Relaxed structures: F-43m GaAs(110) on Immm Na2PtO2(001)

2 cells of GaAs(110) on 3 of Na2PtO2(001), with [001] along [110]; the film is strained by −1.6% and −3.9% in the plane and +1.7% along its normal. The learned potential PET-MAD placed the film on the substrate, for up to three pairs of terminations. DFT then relaxed up to 6 Å on each side of the interface, with the rest of the substrate held and the rest of the film rigid, and the same atoms of each slab alone.

The interface (24 As, 24 Ga, 24 Na, 24 O and 12 Pt atoms), relaxed in r2SCAN+rVV10:
108
Lattice="3.1359 4.5388 0 -6.2719 4.5388 0 0 0 56" pbc="T T F"
Na -0.001 0.01 6.693
Na -3.137 4.548 6.693
Na -0.001 4.549 6.693
O -3.131 2.278 6.864
O 0.005 2.278 6.864
O -3.131 6.817 6.864
Pt -1.564 2.269 8.164
Pt -4.7 6.808 8.164
Pt -1.564 6.808 8.164
O -3.131 2.271 9.496
O 0.005 2.271 9.496
O -3.131 6.81 9.496
Na -3.139 4.54 9.881
Na -0.003 4.54 9.881
Na 3.133 4.54 9.881
Na -1.562 2.269 11.229
Na -4.698 6.808 11.229
Na -1.562 6.808 11.229
O -4.704 4.539 11.584
O -1.568 4.539 11.584
O 1.568 4.539 11.584
Pt 0 0 12.909
Pt -3.136 4.539 12.909
Pt 0 4.539 12.909
O -4.704 4.539 14.233
O -1.568 4.539 14.233
O 1.568 4.539 14.233
Na -1.568 2.269 14.555
Na 1.568 2.269 14.555
Na -1.568 6.808 14.555
Na 0 0 15.938
Na -3.136 4.539 15.938
Na 0 4.539 15.938
O -3.136 2.269 16.26
O 0 2.269 16.26
O -3.136 6.808 16.26
Pt -1.568 2.269 17.584
Pt 1.568 2.269 17.584
Pt -1.568 6.808 17.584
O 0 2.268 18.901
O -3.135 6.808 18.902
O 0 6.807 18.902
Na -6.264 4.537 19.245
Na -3.132 4.538 19.246
Na 0.002 4.538 19.244
Na -1.568 2.267 20.619
Na -4.703 6.805 20.612
Na -1.567 6.807 20.635
O -4.697 4.541 20.972
O -1.57 4.539 20.961
O 1.577 4.533 20.962
Pt -3.129 4.52 22.295
Pt 0.003 4.52 22.281
Pt -3.132 9.063 22.294
O -4.696 4.502 23.583
O -1.551 4.514 23.584
O 1.557 4.497 23.574
Na -4.713 6.784 23.835
Na -1.573 2.22 23.876
Na -1.511 6.782 23.976
As 0.092 1.039 26.392
As -3.014 3.336 26.432
Ga -0.74 3.164 27.131
Ga -3.901 5.448 27.086
Ga 2.629 4.663 28.622
Ga -0.509 6.933 28.621
As -2.915 6.886 28.732
As 0.225 4.626 28.753
As 0.213 1.194 30.718
As -2.928 3.466 30.717
Ga -0.531 3.488 30.776
Ga -3.662 5.765 30.769
As 0.223 4.621 32.779
Ga 2.612 4.642 32.779
As -2.913 6.89 32.779
Ga -0.524 6.912 32.779
As 0.223 1.217 34.809
As -2.913 3.486 34.809
Ga -0.524 3.508 34.81
Ga -3.66 5.777 34.81
As 0.223 4.621 36.84
Ga 2.612 4.642 36.84
As -2.913 6.89 36.84
Ga -0.524 6.912 36.84
As 0.223 1.217 38.87
As -2.913 3.486 38.87
Ga -0.524 3.508 38.87
Ga -3.66 5.777 38.87
As 0.223 4.621 40.901
Ga 2.612 4.642 40.901
As -2.913 6.89 40.901
Ga -0.524 6.912 40.901
As 0.223 1.217 42.931
As -2.913 3.486 42.931
Ga -0.524 3.508 42.931
Ga -3.66 5.777 42.931
Ga 2.606 4.626 44.937
Ga -0.53 6.896 44.937
As 0.21 4.597 44.981
As -2.926 6.866 44.981
As 0.223 1.217 46.958
As -2.913 3.486 46.958
Ga -0.515 3.52 47.086
Ga -3.651 5.79 47.086
Ga 2.366 4.302 48.592
Ga -0.77 6.572 48.592
As 0.094 4.454 49.288
As -3.042 6.724 49.288

The strained slab of F-43m GaAs(110) alone (24 As and 24 Ga atoms), relaxed in r2SCAN+rVV10:
48
Lattice="3.1359 4.5388 0 -6.2719 4.5388 0 0 0 36" pbc="T T F"
As 0.091 1.035 6.556
As -3.045 3.304 6.556
Ga -0.774 3.15 7.261
Ga -3.91 5.42 7.261
Ga 2.618 4.641 8.761
Ga -0.518 6.91 8.761
As 0.216 4.605 8.893
As -2.92 6.874 8.892
As 0.202 1.175 10.864
As -2.934 3.444 10.864
Ga -0.537 3.473 10.919
Ga -3.672 5.743 10.92
As 0.217 4.602 12.924
Ga 2.605 4.623 12.924
As -2.919 6.871 12.924
Ga -0.531 6.893 12.924
As 0.217 1.198 14.954
As -2.919 3.467 14.954
Ga -0.531 3.489 14.954
Ga -3.667 5.758 14.954
As 0.217 4.602 16.985
Ga 2.605 4.623 16.985
As -2.919 6.871 16.985
Ga -0.531 6.893 16.985
As 0.217 1.198 19.015
As -2.919 3.467 19.015
Ga -0.531 3.489 19.015
Ga -3.667 5.758 19.015
As 0.217 4.602 21.046
Ga 2.605 4.623 21.046
As -2.919 6.871 21.046
Ga -0.531 6.893 21.046
As 0.217 1.198 23.076
As -2.919 3.467 23.076
Ga -0.531 3.489 23.076
Ga -3.667 5.758 23.076
As 0.203 4.578 25.126
Ga 2.599 4.607 25.081
As -2.933 6.847 25.126
Ga -0.537 6.877 25.081
As 0.216 1.198 27.103
As -2.92 3.467 27.103
Ga -0.522 3.501 27.231
Ga -3.658 5.771 27.231
Ga 2.359 4.283 28.737
Ga -0.777 6.553 28.737
As 0.087 4.435 29.433
As -3.049 6.705 29.433
